Relaxed crystal structures

K2PtS2 (Immm), relaxed in r2SCAN+rVV10:
{"group": "Immm", "cell": {"a": 9.306, "b": 7.041, "c": 3.605}, "sites": [["Pt", "2a", 0, 0, 0], ["K", "4f", 0.307, 0, 0.5], ["S", "4h", 0, 0.2182, 0.5]]}

K2PtSe2 (Immm), relaxed in r2SCAN+rVV10:
{"group": "Immm", "cell": {"a": 9.602, "b": 7.329, "c": 3.749}, "sites": [["Pt", "2a", 0, 0, 0], ["K", "4f", 0.3007, 0, 0.5], ["Se", "4h", 0, 0.223, 0.5]]}

K2PtAs2 (Cmmm), relaxed in r2SCAN+rVV10:
{"group": "Cmmm", "cell": {"a": 5.661, "b": 11.585, "c": 4.123}, "sites": [["K", "4i", 0, 0.3419, 0], ["Pt", "2a", 0, 0, 0], ["As", "4j", 0, 0.116, 0.5]]}

K2PtAs2 (Cmcm), relaxed in r2SCAN+rVV10:
{"group": "Cmcm", "cell": {"a": 12.841, "b": 6.809, "c": 6.727}, "sites": [["Pt", "4a", 0, 0, 0], ["As", "8g", 0.0942, 0.2046, 0.25], ["K", "8g", 0.1468, 0.6938, 0.25]]}

K2PdSe2 (Immm), relaxed in r2SCAN+rVV10:
{"group": "Immm", "cell": {"a": 9.577, "b": 7.364, "c": 3.752}, "sites": [["Pd", "2a", 0, 0, 0], ["K", "4f", 0.3033, 0, 0.5], ["Se", "4h", 0, 0.2228, 0.5]]}

K2NiSe2 (Immm), relaxed in r2SCAN+rVV10:
{"group": "Immm", "cell": {"a": 9.604, "b": 7.325, "c": 3.56}, "sites": [["Ni", "2a", 0, 0, 0], ["K", "4f", 0.3055, 0, 0.5], ["Se", "4h", 0, 0.211, 0.5]]}

K2PdSeS (C2/m), relaxed in r2SCAN+rVV10:
{"group": "C2/m", "cell": {"a": 8.112, "b": 9.419, "c": 7.352, "beta": 116.99}, "sites": [["Pd", "2a", 0, 0, 0], ["Pd", "2c", 0, 0, 0.5], ["S", "4i", 0.2109, 0, 0.3556], ["Se", "4i", 0.2306, 0, 0.8655], ["K", "8j", 0.0007, 0.3056, 0.2597]]}

K3NaNi2Se4 (Pmm2), relaxed in r2SCAN+rVV10:
{"group": "Pmm2", "cell": {"a": 3.543, "b": 7.229, "c": 9.385}, "sites": [["Ni", "1a", 0, 0, 0.005], ["Ni", "1d", 0.5, 0.5, 0.4892], ["Se", "2h", 0.5, 0.2118, 0.0041], ["Se", "2g", 0, 0.2832, 0.489], ["Na", "1c", 0.5, 0, 0.2933], ["K", "1c", 0.5, 0, 0.6897], ["K", "1b", 0, 0.5, 0.1898], ["K", "1b", 0, 0.5, 0.8001]]}
